Relaxed crystal structures

In7GaSb8 (F-43m), relaxed in r2SCAN+rVV10:
{"group": "F-43m", "cell": {"a": 12.943}, "sites": [["In", "4a", 0, 0, 0], ["In", "24g", 0.0006, 0.25, 0.25], ["Ga", "4b", 0.5, 0.5, 0.5], ["Sb", "16e", 0.3795, 0.3795, 0.3795], ["Sb", "16e", 0.875, 0.875, 0.875]]}

In7GaAs8 (F-43m), relaxed in r2SCAN+rVV10:
{"group": "F-43m", "cell": {"a": 12.058}, "sites": [["In", "4a", 0, 0, 0], ["In", "24g", 0.0004, 0.25, 0.25], ["Ga", "4b", 0.5, 0.5, 0.5], ["As", "16e", 0.3801, 0.3801, 0.3801], ["As", "16e", 0.875, 0.875, 0.875]]}

InGaP2 (I-42d), relaxed in r2SCAN+rVV10:
{"group": "I-42d", "cell": {"a": 5.673, "c": 11.242}, "sites": [["In", "4a", 0, 0, 0], ["Ga", "4b", 0, 0, 0.5], ["P", "8d", 0.2772, 0.25, 0.125]]}
